Cs2KAt3 (P-3m1)

Cs2KAt3 was derived from Rb2KAt3 (P-3m1; itself a constructed crystal) by replacing Rb by Cs.

Method
We optimised the atoms and lattice with plane-wave r2SCAN in our DFT code, keeping the symmetry. We then ran the hybrid HSE06 (our DFT code) on the result. For comparison we relaxed it with PBEsol (VASP).

Computing times, on virtual CPUs of a shared AMD EPYC server
Method | k-points | One run
r2SCAN (our DFT code) | 6×6×2 | 52 s on 1 CPU
PBEsol (VASP) | 6×6×2 | not given
r2SCAN+SOC (our DFT code) | 6×6×2 | 61 s on 2 CPUs
TM (VASP) | 6×6×2 | not given
HSE06 (our DFT code) | 3×3×1 | 28 s on 2 CPUs
DD-r2SCANH (VASP) | 3×3×1 | not given
One run is the wall time to compute the 6-atom cell from scratch, at fixed geometry with those k-points, plus any analysis of its bands, orbitals and charges, which differs between methods. One run of DD-r2SCANH (VASP) leaves out the run for its permittivity.

Spin-orbit coupling splits the 6p bands of At by 2 eV or more, so the gaps, masses and densities of states of a method without it are rough.

Properties
Property | Method and value
Band gap (eV) | r2SCAN gives 3.62, HSE06 gives 3.95, PBEsol gives 3.01
Formation energy (eV/atom) | r2SCAN gives −1.782, PBEsol gives −1.477
Volume per atom (Å³) | r2SCAN gives 57.70, PBEsol gives 54.84
Mean static permittivity | r2SCAN gives 5.3, PBEsol gives 5.7
Bulk modulus (GPa) | PBEsol gives 10
Harmonic-mean electron mass (m_e) | r2SCAN gives 0.301, PBEsol gives 0.275

In r2SCAN the gap is direct; the valence edge is mainly At p; the conduction edge is mainly Cs s and K s. The hybrid DD-r2SCANH in the program VASP disagrees on the band gap, giving 5.41 eV.

Stability
At 0 K, r2SCAN finds no imaginary vibration at the zone centre.

Structure
data_Cs2KAt3
_symmetry_space_group_name_H-M 'P-3m1'
_symmetry_Int_Tables_number 164
_cell_length_a 5.446
_cell_length_b 5.446
_cell_length_c 13.48
_cell_angle_alpha 90
_cell_angle_beta 90
_cell_angle_gamma 120
loop_
_atom_site_label
_atom_site_fract_x
_atom_site_fract_y
_atom_site_fract_z
K1 0 0 0
Cs1 0.3333 0.6667 0.3227
At1 0 0 0.5
At2 0.6667 0.3333 0.1449